Relaxed structures from a DFT study of these cases:
- Mo(CO)6 adsorbed on a full inhibitor layer of acetic acid (bound by AcOH + OH* → C2H3O2* + H2O; 3.4 per nm²), less one molecule per cell, on amorphous SiO2 with 4.1 OH per nm²
- the reaction Mo(CO)6 → Mo(CO)5* + CO at a full inhibitor layer of acetic acid (bound by AcOH + OH* → C2H3O2* + H2O; 3.4 per nm²), less one molecule per cell, on amorphous SiO2 with 4.1 OH per nm²
- the reaction [C2H3O2]* + Mo(CO)6 → [C2H3O2]Mo(CO)5* + CO at a full inhibitor layer of acetic acid (bound by AcOH + OH* → C2H3O2* + H2O; 3.4 per nm²), less one molecule per cell, on amorphous SiO2 with 4.1 OH per nm²
- the reaction Mo(CO)6 → Mo(CO)5* + CO at a full inhibitor layer of acetic acid (bound by AcOH + OH* → C2H3O2* + H2O; 3.4 per nm²) on amorphous SiO2 with 4.1 OH per nm²
- Mo(CO)6 adsorbed on a full inhibitor layer of acetic acid (bound by AcOH + OH* → C2H3O2* + H2O; 3.4 per nm²) on amorphous SiO2 with 4.1 OH per nm²
- the reaction [C2H3O2]* + Mo(CO)6 → [C2H3O2]Mo(CO)5* + CO at a full inhibitor layer of acetic acid (bound by AcOH + OH* → C2H3O2* + H2O; 3.4 per nm²) on amorphous SiO2 with 4.1 OH per nm²

They can include metastable forms and reference structures, such as a clean host or a free molecule. Learned potentials proposed many of the starting structures, and made any amorphous part.

A slab (C16H22MoO71Si29), relaxed in r2SCAN+rVV10 with the first 34 atoms held:
139
Lattice="12.0481 0 0 -0.1842 12.0409 0 0 0 27.5" pbc="T T F"
H 6.495 8.504 6
H 1.397 2.37 6.221
H 5.891 4.253 6.189
H 11.44 11.547 6.235
O 0.269 11.591 6.618
O 0.771 2.226 6.933
O 8.161 3.645 7.092
H 10.633 4.226 7.212
Si 6.606 3.958 7.436
Si 6.571 8.685 7.449
Si 0.771 0.764 7.654
O 7.192 10.182 7.743
H 2.94 4.14 7.884
Si 9.444 3.98 8.027
O 5.941 2.668 8.148
O 7.549 7.546 8.092
O 5.076 8.57 8.086
O 2.237 0.405 8.21
O 6.488 5.182 8.481
O 9.145 0.083 8.704
O 11.695 0.874 8.784
O 9.067 5.368 8.81
O 3.884 10.753 8.875
O 9.703 2.679 8.951
Si 7.654 6.183 8.968
Si 7.948 10.878 9
Si 3.326 0.06 9.347
Si 10.2 1.178 9.301
Si 4.285 9.267 9.312
O 8.806 9.659 9.647
O 2.968 8.441 9.835
O 6.863 11.426 10.101
O 5.329 9.28 10.562
O 2.308 11.819 10.685
Si 3.009 4.298 9.33
O 3.016 5.893 9.475
O 4.474 1.162 9.659
Si 5.356 2.516 9.657
O 4.377 3.745 9.991
O 1.797 3.584 10.135
O 7.301 6.457 10.517
Si 2.845 7.025 10.585
O 6.545 2.635 10.766
O 10.343 1.106 10.907
Si 9.188 9.471 11.219
O 1.409 6.779 11.299
O 10.673 9.994 11.496
O 11.748 3.284 11.575
O 4.127 7.047 11.596
Si 1.321 3.316 11.665
O 9 7.958 11.739
Si 7.104 11.488 11.71
O 9.055 3.179 11.759
Si 10.469 2.372 11.923
Si 4.971 8.41 11.929
Si 7.614 2.456 11.962
Si 7.66 7.073 11.959
Si 1.985 0.292 12.126
O 7.929 0.876 12.067
O 8.17 10.361 12.094
O 1.972 1.923 12.21
O 0.287 11.835 12.28
O 6.405 7.951 12.526
O 1.761 4.572 12.617
O 5.862 11.305 12.737
Si 1.22 6.104 12.777
Si 11.422 10.623 12.781
O 4.016 9.265 12.909
O 7.962 5.907 13.026
O 2.726 11.592 13.221
O 0.262 9.397 13.339
O 10.738 1.828 13.42
O 7.075 2.848 13.447
O 11.751 6.068 13.379
O 1.955 7.23 13.703
O 10.348 11.25 13.854
Si 3.339 10.296 13.966
H 5.231 6.189 14.132
H 5.614 4.481 14.193
Si 1.151 8.496 14.349
Si 10.246 0.699 14.446
Si 5.872 11.4 14.376
Si 8.543 5.691 14.514
O 9.208 4.225 14.6
O 6.149 0.886 14.837
O 8.715 1.061 14.816
Si 7.358 1.941 14.772
C 5.234 5.316 14.785
O 9.691 6.807 14.842
Si 11.275 6.52 14.876
O 2.286 9.493 14.913
O 7.141 10.471 14.885
O 4.497 10.821 14.952
H 4.225 5.103 15.129
O 0.977 0.18 15.258
O 0.064 7.83 15.366
H 9.426 3.905 15.504
O 1.59 4.98 15.522
H 9.389 9.552 15.649
O 7.411 5.941 15.664
O 5.118 8.193 15.833
O 10.976 0.789 15.931
O 11.483 5.333 16.015
C 6.125 5.568 15.954
O 7.187 2.844 16.126
C 0.2 0.381 16.158
C 0.632 4.732 16.213
C 7.523 10.433 16.189
H 8.225 8.451 16.353
C 8.629 9.465 16.425
C 4.746 8.448 16.883
O 6.982 11.111 17.03
O 9.177 3.22 17.087
O 5.796 5.509 17.107
C 7.993 2.99 17.205
H 11.744 3.168 17.302
H 1.501 3.167 17.354
C 0.599 3.774 17.354
H 9.049 9.612 17.416
C 0.486 0.182 17.609
H 1.56 0.167 17.776
H -0.115 11.256 17.902
O 1.069 8.88 18.034
O 4.378 0.001 18.057
H -0.001 0.943 18.215
H 0.544 4.344 18.285
C 2.186 8.891 18.284
C 4.218 10.927 18.3
H 6.79 1.879 18.529
C 7.253 2.867 18.486
H 6.45 3.606 18.491
Mo 4.168 8.927 18.787
H 7.923 3.019 19.326
C 4.038 6.931 19.276
C 6.162 8.949 19.303
O 3.922 5.836 19.575
O 7.267 8.948 19.587
C 3.676 9.428 20.714
O 3.407 9.707 21.79

A slab (C16H22MoO71Si29), relaxed in r2SCAN+rVV10 with the first 34 atoms held:
139
Lattice="12.0481 0 0 -0.1842 12.0409 0 0 0 27.5" pbc="T T F"
H 6.495 8.504 6
H 1.397 2.37 6.221
H 5.891 4.253 6.189
H 11.44 11.547 6.235
O 0.269 11.591 6.618
O 0.771 2.226 6.933
O 8.161 3.645 7.092
H 10.633 4.226 7.212
Si 6.606 3.958 7.436
Si 6.571 8.685 7.449
Si 0.771 0.764 7.654
O 7.192 10.182 7.743
H 2.94 4.14 7.884
Si 9.444 3.98 8.027
O 5.941 2.668 8.148
O 7.549 7.546 8.092
O 5.076 8.57 8.086
O 2.237 0.405 8.21
O 6.488 5.182 8.481
O 9.145 0.083 8.704
O 11.695 0.874 8.784
O 9.067 5.368 8.81
O 3.884 10.753 8.875
O 9.703 2.679 8.951
Si 7.654 6.183 8.968
Si 7.948 10.878 9
Si 3.326 0.06 9.347
Si 10.2 1.178 9.301
Si 4.285 9.267 9.312
O 8.806 9.659 9.647
O 2.968 8.441 9.835
O 6.863 11.426 10.101
O 5.329 9.28 10.562
O 2.308 11.819 10.685
Si 3.011 4.299 9.33
O 3.022 5.894 9.473
O 4.475 1.161 9.659
Si 5.357 2.515 9.658
O 4.377 3.743 9.991
O 1.796 3.59 10.137
O 7.3 6.458 10.516
Si 2.847 7.025 10.584
O 6.544 2.632 10.769
O 10.345 1.107 10.906
Si 9.187 9.47 11.219
O 1.411 6.774 11.297
O 10.67 9.999 11.493
O 11.748 3.287 11.578
O 4.127 7.048 11.597
Si 1.321 3.318 11.666
O 9.001 7.957 11.739
Si 7.103 11.487 11.711
O 9.054 3.178 11.76
Si 10.47 2.372 11.924
Si 4.97 8.412 11.93
Si 7.615 2.452 11.963
Si 7.659 7.073 11.958
Si 1.985 0.295 12.125
O 7.935 0.873 12.065
O 8.167 10.357 12.095
O 1.972 1.925 12.208
O 0.288 11.835 12.279
O 6.405 7.951 12.526
O 1.764 4.571 12.623
O 5.864 11.309 12.743
Si 1.223 6.103 12.776
Si 11.423 10.622 12.777
O 4.013 9.269 12.905
O 7.961 5.904 13.022
O 2.73 11.598 13.219
O 0.262 9.391 13.325
O 10.738 1.825 13.419
O 11.756 6.065 13.38
O 7.079 2.836 13.452
O 1.958 7.232 13.7
O 10.355 11.246 13.858
Si 3.338 10.301 13.963
H 5.256 6.136 14.103
H 5.615 4.427 14.224
Si 1.15 8.498 14.341
Si 10.254 0.695 14.449
Si 5.874 11.393 14.383
Si 8.549 5.687 14.507
O 9.219 4.223 14.59
O 8.722 1.05 14.822
Si 7.366 1.932 14.777
C 5.244 5.286 14.786
O 9.693 6.806 14.835
O 6.159 0.876 14.854
Si 11.278 6.522 14.874
O 2.278 9.502 14.906
O 7.136 10.452 14.887
O 4.493 10.821 14.953
H 4.231 5.099 15.132
O 0.991 0.208 15.245
O 0.065 7.834 15.36
H 9.441 3.902 15.492
O 1.604 5.017 15.557
O 7.419 5.932 15.66
O 4.988 8.141 15.74
H 9.36 9.504 15.657
O 10.988 0.794 15.931
O 11.485 5.342 16.021
C 6.134 5.561 15.952
O 7.202 2.841 16.129
C 0.219 0.404 16.15
C 0.643 4.764 16.242
C 7.491 10.383 16.199
H 8.197 8.405 16.366
C 8.601 9.419 16.433
C 4.588 8.341 16.792
O 6.925 11.032 17.045
O 9.198 3.219 17.076
O 5.803 5.518 17.106
C 8.014 2.993 17.202
H 1.521 3.23 17.417
H 11.763 3.211 17.352
C 0.613 3.827 17.4
H 9.02 9.566 17.425
C 0.519 0.218 17.601
H 1.593 0.176 17.755
H -0.109 11.311 17.914
O 0.915 8.928 18.028
H 0.061 1.003 18.2
O 4.193 11.855 18.231
H 0.548 4.412 18.32
C 2.034 8.841 18.252
C 4.175 10.726 18.397
H 6.792 1.911 18.537
C 7.28 2.887 18.488
H 6.494 3.645 18.496
Mo 4.018 8.699 18.723
C 3.73 6.684 19.031
O 3.509 5.58 19.214
C 6.018 8.549 19.193
H 7.958 3.026 19.324
O 7.129 8.458 19.435
C 3.588 9.06 20.696
O 3.363 9.252 21.8

A slab (C16H22MoO71Si29), relaxed in r2SCAN+rVV10 with the first 34 atoms held:
139
Lattice="12.0481 0 0 -0.1842 12.0409 0 0 0 27.5" pbc="T T F"
H 6.495 8.504 6
H 1.397 2.37 6.221
H 5.891 4.253 6.189
H 11.44 11.547 6.235
O 0.269 11.591 6.618
O 0.771 2.226 6.933
O 8.161 3.645 7.092
H 10.633 4.226 7.212
Si 6.606 3.958 7.436
Si 6.571 8.685 7.449
Si 0.771 0.764 7.654
O 7.192 10.182 7.743
H 2.94 4.14 7.884
Si 9.444 3.98 8.027
O 5.941 2.668 8.148
O 7.549 7.546 8.092
O 5.076 8.57 8.086
O 2.237 0.405 8.21
O 6.488 5.182 8.481
O 9.145 0.083 8.704
O 11.695 0.874 8.784
O 9.067 5.368 8.81
O 3.884 10.753 8.875
O 9.703 2.679 8.951
Si 7.654 6.183 8.968
Si 7.948 10.878 9
Si 3.326 0.06 9.347
Si 10.2 1.178 9.301
Si 4.285 9.267 9.312
O 8.806 9.659 9.647
O 2.968 8.441 9.835
O 6.863 11.426 10.101
O 5.329 9.28 10.562
O 2.308 11.819 10.685
Si 3.01 4.299 9.33
O 3.017 5.893 9.475
O 4.474 1.162 9.659
Si 5.356 2.516 9.657
O 4.377 3.745 9.991
O 1.797 3.586 10.136
O 7.301 6.457 10.517
Si 2.845 7.025 10.585
O 6.544 2.634 10.767
O 10.343 1.106 10.906
Si 9.188 9.471 11.219
O 1.409 6.778 11.3
O 10.671 9.996 11.496
O 11.748 3.285 11.574
O 4.126 7.048 11.597
Si 1.321 3.317 11.665
O 9 7.958 11.739
Si 7.104 11.488 11.711
O 9.055 3.179 11.758
Si 10.47 2.373 11.922
Si 4.971 8.411 11.93
Si 7.614 2.455 11.961
Si 7.66 7.073 11.959
Si 1.984 0.293 12.126
O 7.931 0.876 12.067
O 8.169 10.36 12.094
O 1.972 1.924 12.209
O 0.286 11.836 12.279
O 6.405 7.951 12.526
O 1.761 4.572 12.619
O 5.863 11.306 12.739
Si 1.22 6.104 12.778
Si 11.422 10.624 12.78
O 4.016 9.266 12.909
O 7.963 5.906 13.025
O 2.727 11.593 13.22
O 0.264 9.397 13.335
O 10.737 1.828 13.418
O 7.077 2.846 13.447
O 11.752 6.067 13.382
O 1.956 7.231 13.704
O 10.351 11.251 13.857
Si 3.339 10.298 13.965
H 5.205 6.181 14.15
H 5.636 4.484 14.188
Si 1.151 8.498 14.347
Si 10.249 0.7 14.448
Si 5.873 11.399 14.378
Si 8.544 5.694 14.514
O 9.207 4.228 14.606
O 6.152 0.884 14.84
O 8.718 1.059 14.819
Si 7.36 1.94 14.772
C 5.238 5.3 14.792
O 9.691 6.81 14.84
Si 11.275 6.524 14.877
O 2.284 9.497 14.912
O 7.139 10.466 14.887
O 4.495 10.823 14.953
H 4.236 5.058 15.14
O 0.983 0.198 15.254
O 0.064 7.835 15.364
H 9.421 3.909 15.512
O 1.593 4.994 15.54
O 7.41 5.95 15.662
H 9.386 9.552 15.662
O 5.083 8.181 15.808
O 10.98 0.798 15.931
O 11.483 5.344 16.024
C 6.13 5.565 15.958
O 7.19 2.843 16.126
C 0.208 0.4 16.155
C 0.636 4.755 16.235
C 7.511 10.42 16.195
H 8.222 8.44 16.347
C 8.62 9.455 16.431
C 4.697 8.416 16.857
O 6.962 11.089 17.036
O 9.174 3.226 17.093
O 5.805 5.508 17.113
C 7.993 2.983 17.208
H 1.509 3.215 17.407
H 11.752 3.215 17.36
C 0.608 3.822 17.397
H 9.031 9.595 17.427
C 0.501 0.217 17.607
H 1.576 0.188 17.768
H -0.114 11.302 17.917
O 1.022 8.93 18.015
O 4.219 11.99 18.14
H 0.03 0.995 18.204
H 0.557 4.412 18.315
C 2.138 8.9 18.265
C 4.223 10.869 18.349
H 6.805 1.839 18.515
C 7.253 2.834 18.486
H 6.438 3.56 18.498
Mo 4.119 8.856 18.771
C 3.913 6.85 19.189
H 7.92 2.986 19.329
C 6.113 8.803 19.281
O 3.742 5.751 19.441
O 7.22 8.763 19.554
C 3.641 9.304 20.714
O 3.387 9.557 21.799

A slab (C10H22O65Si29), relaxed in r2SCAN+rVV10 with the first 34 atoms held:
126
Lattice="12.0481 0 0 -0.1842 12.0409 0 0 0 27.5" pbc="T T F"
H 6.495 8.504 6
H 1.397 2.37 6.221
H 5.891 4.253 6.189
H 11.44 11.547 6.235
O 0.269 11.591 6.618
O 0.771 2.226 6.933
O 8.161 3.645 7.092
H 10.633 4.226 7.212
Si 6.606 3.958 7.436
Si 6.571 8.685 7.449
Si 0.771 0.764 7.654
O 7.192 10.182 7.743
H 2.94 4.14 7.884
Si 9.444 3.98 8.027
O 5.941 2.668 8.148
O 7.549 7.546 8.092
O 5.076 8.57 8.086
O 2.237 0.405 8.21
O 6.488 5.182 8.481
O 9.145 0.083 8.704
O 11.695 0.874 8.784
O 9.067 5.368 8.81
O 3.884 10.753 8.875
O 9.703 2.679 8.951
Si 7.654 6.183 8.968
Si 7.948 10.878 9
Si 3.326 0.06 9.347
Si 10.2 1.178 9.301
Si 4.285 9.267 9.312
O 8.806 9.659 9.647
O 2.968 8.441 9.835
O 6.863 11.426 10.101
O 5.329 9.28 10.562
O 2.308 11.819 10.685
Si 3.011 4.298 9.33
O 3.007 5.892 9.477
O 4.47 1.164 9.66
Si 5.356 2.517 9.658
O 4.382 3.75 9.989
O 1.805 3.569 10.132
O 7.321 6.444 10.521
Si 2.842 7.026 10.588
O 6.543 2.628 10.769
O 10.349 1.107 10.905
Si 9.198 9.468 11.216
O 1.409 6.784 11.305
O 10.682 10.003 11.478
O 11.748 3.291 11.561
O 4.129 7.045 11.593
Si 1.32 3.316 11.662
O 9.017 7.955 11.74
Si 7.113 11.488 11.711
O 9.052 3.178 11.752
Si 10.471 2.378 11.917
Si 4.977 8.405 11.921
Si 7.612 2.458 11.966
Si 7.672 7.072 11.96
Si 1.999 0.285 12.135
O 7.936 0.878 12.07
O 8.17 10.35 12.094
O 1.962 1.917 12.212
O 0.311 11.816 12.361
O 6.42 7.963 12.488
O 1.761 4.574 12.608
Si 1.219 6.107 12.783
Si 11.41 10.599 12.794
O 5.882 11.312 12.754
O 4.024 9.274 12.888
O 7.947 5.922 13.05
O 0.228 9.354 13.338
O 2.744 11.611 13.255
O 10.757 1.827 13.406
O 7.065 2.855 13.449
O 11.75 6.064 13.382
O 1.95 7.231 13.712
O 10.284 11.251 13.797
Si 3.365 10.285 13.968
H 5.575 4.891 14.083
H 5.273 6.614 14.281
Si 10.247 0.692 14.419
Si 1.143 8.498 14.367
Si 5.898 11.402 14.392
O 9.276 4.213 14.513
Si 8.562 5.663 14.517
O 8.738 1.109 14.814
Si 7.367 1.961 14.778
C 5.236 5.65 14.789
O 6.165 0.891 14.867
Si 11.281 6.511 14.882
O 9.695 6.794 14.855
O 2.296 9.495 14.889
O 4.531 10.796 14.957
H 4.216 5.449 15.11
O 7.208 10.667 15.055
O 6.532 8.536 15.278
H 9.524 3.861 15.392
O 0.074 7.81 15.39
O 1.582 4.937 15.488
C 7.327 9.397 15.536
O 7.476 5.761 15.726
O 11.084 0.815 15.838
H 9.435 9.426 15.793
O 0.053 10.948 15.915
O 11.488 5.317 16.018
C 6.132 5.726 15.978
O 7.196 2.855 16.146
C 0.636 4.712 16.203
C 8.54 9.263 16.398
C 11.656 11.918 16.468
H 8.573 8.272 16.843
O 9.252 3.176 16.998
O 5.765 5.758 17.12
H 11.869 3.035 17.197
C 8.053 3.105 17.162
H 8.521 10.037 17.168
C 0.615 3.766 17.353
H 1.585 3.286 17.45
C 0.023 0.214 17.907
H 0.877 0.893 17.967
H 11.211 0.724 18.337
H 0.368 4.311 18.265
H 6.774 4.245 18.364
C 7.353 3.319 18.454
H 0.084 11.349 18.456
H 6.643 2.512 18.637
H 8.075 3.402 19.262

A slab (C16H22MoO71Si29), relaxed in r2SCAN+rVV10 with the first 34 atoms held:
139
Lattice="12.0481 0 0 -0.1842 12.0409 0 0 0 27.5" pbc="T T F"
H 6.495 8.504 6
H 1.397 2.37 6.221
H 5.891 4.253 6.189
H 11.44 11.547 6.235
O 0.269 11.591 6.618
O 0.771 2.226 6.933
O 8.161 3.645 7.092
H 10.633 4.226 7.212
Si 6.606 3.958 7.436
Si 6.571 8.685 7.449
Si 0.771 0.764 7.654
O 7.192 10.182 7.743
H 2.94 4.14 7.884
Si 9.444 3.98 8.027
O 5.941 2.668 8.148
O 7.549 7.546 8.092
O 5.076 8.57 8.086
O 2.237 0.405 8.21
O 6.488 5.182 8.481
O 9.145 0.083 8.704
O 11.695 0.874 8.784
O 9.067 5.368 8.81
O 3.884 10.753 8.875
O 9.703 2.679 8.951
Si 7.654 6.183 8.968
Si 7.948 10.878 9
Si 3.326 0.06 9.347
Si 10.2 1.178 9.301
Si 4.285 9.267 9.312
O 8.806 9.659 9.647
O 2.968 8.441 9.835
O 6.863 11.426 10.101
O 5.329 9.28 10.562
O 2.308 11.819 10.685
Si 3.004 4.296 9.33
O 3.004 5.89 9.484
O 4.473 1.162 9.661
Si 5.354 2.519 9.655
O 4.375 3.747 9.989
O 1.797 3.568 10.131
O 7.317 6.451 10.517
Si 2.841 7.027 10.59
O 6.546 2.641 10.757
O 10.338 1.097 10.907
Si 9.197 9.479 11.22
O 1.407 6.789 11.31
O 10.673 10.024 11.507
O 11.748 3.271 11.568
O 4.128 7.05 11.596
Si 1.32 3.308 11.662
O 9.02 7.963 11.737
Si 7.101 11.486 11.708
O 9.053 3.167 11.763
Si 10.469 2.362 11.927
Si 4.986 8.403 11.923
Si 7.603 2.465 11.963
Si 7.68 7.073 11.953
Si 2.01 0.289 12.139
O 7.9 0.88 12.076
O 8.169 10.361 12.099
O 1.979 1.919 12.213
O 0.325 11.814 12.349
O 6.429 7.963 12.49
O 1.757 4.571 12.603
O 5.857 11.28 12.739
Si 1.213 6.098 12.783
Si 11.419 10.617 12.814
O 4.047 9.265 12.915
O 7.961 5.911 13.026
O 2.784 11.612 13.239
O 10.754 1.809 13.414
O 7.044 2.878 13.435
O 11.744 6.07 13.381
O 0.231 9.366 13.36
O 1.953 7.216 13.715
O 10.341 11.251 13.879
H 5.617 4.871 13.972
Si 3.357 10.282 13.961
H 5.195 6.566 14.207
Si 1.146 8.478 14.362
Si 5.909 11.394 14.368
Si 10.225 0.707 14.454
O 9.256 4.21 14.533
Si 8.549 5.661 14.506
C 5.218 5.588 14.689
O 6.138 0.891 14.804
O 8.695 1.108 14.774
Si 7.336 1.975 14.761
O 9.678 6.799 14.84
Si 11.264 6.512 14.882
O 2.285 9.499 14.879
H 4.209 5.313 14.988
O 7.211 10.637 15.008
O 4.533 10.783 14.992
O 6.425 8.552 15.287
H 9.47 3.859 15.426
O 0.067 7.812 15.387
O 0.931 0.057 15.543
O 1.525 4.871 15.478
C 7.267 9.372 15.53
O 7.434 5.789 15.684
H 9.365 9.343 15.814
O 10.916 0.845 15.943
C 6.084 5.699 15.899
O 11.454 5.337 16.029
O 7.129 2.854 16.129
C 0.592 4.711 16.228
C 0.089 0.412 16.33
C 8.459 9.203 16.408
O 3.429 1.98 16.711
C 3.795 0.919 16.934
H 8.453 8.215 16.855
O 9.168 3.202 17.004
O 5.685 5.724 17.029
C 2.996 6.962 17.122
C 7.968 3.125 17.16
H 8.451 9.981 17.174
Mo 4.345 11.109 17.432
H 1.444 3.216 17.47
H 11.686 3.309 17.495
C 0.574 3.865 17.451
C 2.501 10.211 17.571
C 6.205 11.881 17.614
O 7.443 0.242 17.849
C 0.214 0.405 17.82
O 1.514 9.683 17.808
C 5.183 9.332 18.017
H 1.254 0.507 18.118
O 2.706 6.458 18.087
H 11.718 11.478 18.178
H 11.642 1.176 18.269
H 0.595 4.526 18.321
C 7.257 3.379 18.436
H 6.861 4.398 18.383
O 5.684 8.409 18.467
H 6.407 2.71 18.554
H 7.95 3.294 19.268
C 4.135 11.542 19.312
O 4.003 11.815 20.425

A slab (C15H22MoO70Si29), relaxed in r2SCAN+rVV10 with the first 34 atoms held:
137
Lattice="12.0481 0 0 -0.1842 12.0409 0 0 0 27.5" pbc="T T F"
H 6.495 8.504 6
H 1.397 2.37 6.221
H 5.891 4.253 6.189
H 11.44 11.547 6.235
O 0.269 11.591 6.618
O 0.771 2.226 6.933
O 8.161 3.645 7.092
H 10.633 4.226 7.212
Si 6.606 3.958 7.436
Si 6.571 8.685 7.449
Si 0.771 0.764 7.654
O 7.192 10.182 7.743
H 2.94 4.14 7.884
Si 9.444 3.98 8.027
O 5.941 2.668 8.148
O 7.549 7.546 8.092
O 5.076 8.57 8.086
O 2.237 0.405 8.21
O 6.488 5.182 8.481
O 9.145 0.083 8.704
O 11.695 0.874 8.784
O 9.067 5.368 8.81
O 3.884 10.753 8.875
O 9.703 2.679 8.951
Si 7.654 6.183 8.968
Si 7.948 10.878 9
Si 3.326 0.06 9.347
Si 10.2 1.178 9.301
Si 4.285 9.267 9.312
O 8.806 9.659 9.647
O 2.968 8.441 9.835
O 6.863 11.426 10.101
O 5.329 9.28 10.562
O 2.308 11.819 10.685
Si 3.007 4.298 9.33
O 3.01 5.892 9.48
O 4.473 1.162 9.661
Si 5.354 2.518 9.656
O 4.376 3.747 9.989
O 1.799 3.575 10.135
O 7.318 6.451 10.517
Si 2.842 7.026 10.589
O 6.547 2.64 10.758
O 10.338 1.098 10.907
Si 9.196 9.478 11.22
O 1.409 6.781 11.306
O 10.671 10.025 11.504
O 11.75 3.271 11.569
O 4.128 7.05 11.597
Si 1.322 3.31 11.665
O 9.02 7.962 11.738
Si 7.101 11.487 11.708
O 9.053 3.168 11.762
Si 10.469 2.364 11.927
Si 4.986 8.403 11.922
Si 7.604 2.465 11.964
Si 7.68 7.071 11.955
Si 2.008 0.291 12.138
O 7.902 0.88 12.076
O 8.166 10.36 12.099
O 1.984 1.921 12.213
O 0.318 11.826 12.339
O 6.429 7.963 12.489
O 1.756 4.569 12.613
O 5.856 11.284 12.738
Si 1.213 6.098 12.782
Si 11.417 10.626 12.807
O 4.047 9.266 12.914
O 7.958 5.91 13.028
O 2.775 11.608 13.24
O 0.242 9.382 13.348
O 10.753 1.812 13.415
O 7.045 2.877 13.437
O 11.744 6.071 13.38
O 1.95 7.223 13.709
O 10.338 11.254 13.874
H 5.589 4.86 14.007
Si 3.356 10.281 13.961
H 5.206 6.566 14.21
Si 1.141 8.485 14.352
Si 5.909 11.396 14.367
Si 10.225 0.708 14.454
O 9.256 4.21 14.535
Si 8.546 5.661 14.51
C 5.209 5.598 14.713
O 6.138 0.892 14.807
O 8.696 1.109 14.778
Si 7.337 1.976 14.764
O 9.677 6.798 14.837
Si 11.262 6.516 14.879
O 2.292 9.488 14.882
H 4.197 5.35 15.023
O 7.21 10.638 15.007
O 4.532 10.784 14.99
O 6.422 8.554 15.282
H 9.473 3.86 15.427
O 0.059 7.825 15.374
O 0.924 0.021 15.52
O 1.556 4.945 15.516
C 7.265 9.373 15.526
O 7.435 5.789 15.688
H 9.362 9.346 15.813
O 10.925 0.84 15.939
C 6.082 5.712 15.916
O 11.462 5.346 16.03
O 7.131 2.856 16.131
C 0.094 0.388 16.316
C 0.617 4.758 16.251
C 8.456 9.201 16.405
O 3.396 1.943 16.708
H 8.451 8.21 16.847
C 3.774 0.888 16.94
O 9.17 3.202 17.006
O 5.693 5.747 17.048
C 7.971 3.128 17.162
H 8.445 9.974 17.175
Mo 4.35 11.089 17.437
H 1.487 3.282 17.504
H 11.729 3.324 17.497
C 0.601 3.907 17.472
C 2.527 10.147 17.583
C 6.201 11.879 17.619
O 7.438 0.247 17.847
C 0.235 0.374 17.804
O 1.555 9.59 17.817
C 5.21 9.321 18.022
H 1.279 0.463 18.091
H 11.732 11.45 18.161
H 11.676 1.15 18.262
H 0.584 4.563 18.346
C 7.258 3.386 18.437
H 6.856 4.403 18.378
O 5.726 8.406 18.47
H 6.413 2.713 18.558
H 7.952 3.31 19.269
C 4.14 11.519 19.317
O 4.008 11.79 20.432

A slab (C10H22O65Si29), relaxed in r2SCAN+rVV10 with the first 34 atoms held:
126
Lattice="12.0481 0 0 -0.1842 12.0409 0 0 0 27.5" pbc="T T F"
H 6.495 8.504 6
H 1.397 2.37 6.221
H 5.891 4.253 6.189
H 11.44 11.547 6.235
O 0.269 11.591 6.618
O 0.771 2.226 6.933
O 8.161 3.645 7.092
H 10.633 4.226 7.212
Si 6.606 3.958 7.436
Si 6.571 8.685 7.449
Si 0.771 0.764 7.654
O 7.192 10.182 7.743
H 2.94 4.14 7.884
Si 9.444 3.98 8.027
O 5.941 2.668 8.148
O 7.549 7.546 8.092
O 5.076 8.57 8.086
O 2.237 0.405 8.21
O 6.488 5.182 8.481
O 9.145 0.083 8.704
O 11.695 0.874 8.784
O 9.067 5.368 8.81
O 3.884 10.753 8.875
O 9.703 2.679 8.951
Si 7.654 6.183 8.968
Si 7.948 10.878 9
Si 3.326 0.06 9.347
Si 10.2 1.178 9.301
Si 4.285 9.267 9.312
O 8.806 9.659 9.647
O 2.968 8.441 9.835
O 6.863 11.426 10.101
O 5.329 9.28 10.562
O 2.308 11.819 10.685
Si 3.004 4.296 9.329
O 2.999 5.89 9.476
O 4.473 1.164 9.659
Si 5.353 2.519 9.656
O 4.375 3.749 9.989
O 1.797 3.572 10.135
O 7.305 6.461 10.515
Si 2.843 7.025 10.584
O 6.543 2.644 10.761
O 10.338 1.104 10.908
Si 9.2 9.482 11.215
O 1.407 6.787 11.303
O 10.685 10.003 11.487
O 11.748 3.279 11.574
O 4.132 7.038 11.587
Si 1.321 3.307 11.665
O 9.013 7.968 11.733
Si 7.104 11.487 11.712
O 9.05 3.179 11.761
Si 10.464 2.372 11.923
Si 7.674 7.084 11.949
Si 4.974 8.403 11.927
Si 7.603 2.466 11.965
Si 2.001 0.285 12.137
O 7.908 0.884 12.077
O 8.187 10.375 12.091
O 1.975 1.918 12.216
O 0.306 11.819 12.303
O 6.412 7.947 12.521
O 1.756 4.572 12.61
O 5.871 11.273 12.743
Si 1.214 6.102 12.774
Si 11.417 10.621 12.787
O 4.009 9.243 12.907
O 7.994 5.919 13.01
O 2.755 11.586 13.225
O 10.733 1.834 13.422
O 7.056 2.876 13.443
O 11.749 6.066 13.388
O 0.221 9.378 13.368
O 1.947 7.223 13.71
H 5.415 5.308 13.782
O 10.335 11.261 13.844
Si 3.356 10.28 13.973
Si 10.223 0.707 14.442
Si 1.145 8.491 14.359
Si 5.886 11.383 14.384
Si 8.545 5.695 14.508
O 9.203 4.228 14.607
H 4.108 6.115 14.701
O 6.126 0.887 14.805
O 8.699 1.094 14.811
Si 7.327 1.952 14.757
C 5.066 5.607 14.772
Si 11.282 6.51 14.89
O 9.698 6.798 14.87
O 2.273 9.5 14.905
O 7.171 10.497 14.912
O 4.524 10.772 14.96
O 0.979 0.287 15.23
H 4.959 4.687 15.353
C 6.076 6.489 15.427
O 0.08 7.81 15.395
H 9.432 3.901 15.501
O 1.584 4.907 15.51
O 7.319 5.893 15.566
H 9.414 9.571 15.7
O 10.95 0.761 15.931
O 5.886 7.585 15.865
O 11.485 5.304 16.013
C 0.182 0.363 16.131
O 7.113 2.845 16.123
C 0.613 4.653 16.177
C 7.575 10.52 16.216
H 8.202 8.529 16.424
C 8.651 9.523 16.476
O 7.088 11.27 17.022
O 9.105 3.235 17.085
H 1.425 3.002 17.237
H 11.673 3.043 17.153
C 7.901 3.116 17.174
C 0.538 3.629 17.26
H 9.076 9.686 17.463
C 0.454 0.012 17.557
H 1.34 11.969 17.722
H 11.847 11.088 17.762
H -0.001 0.738 18.229
H 0.472 4.142 18.222
H 6.39 4.084 18.285
C 7.12 3.285 18.431
H 6.562 2.369 18.631
H 7.78 3.524 19.259
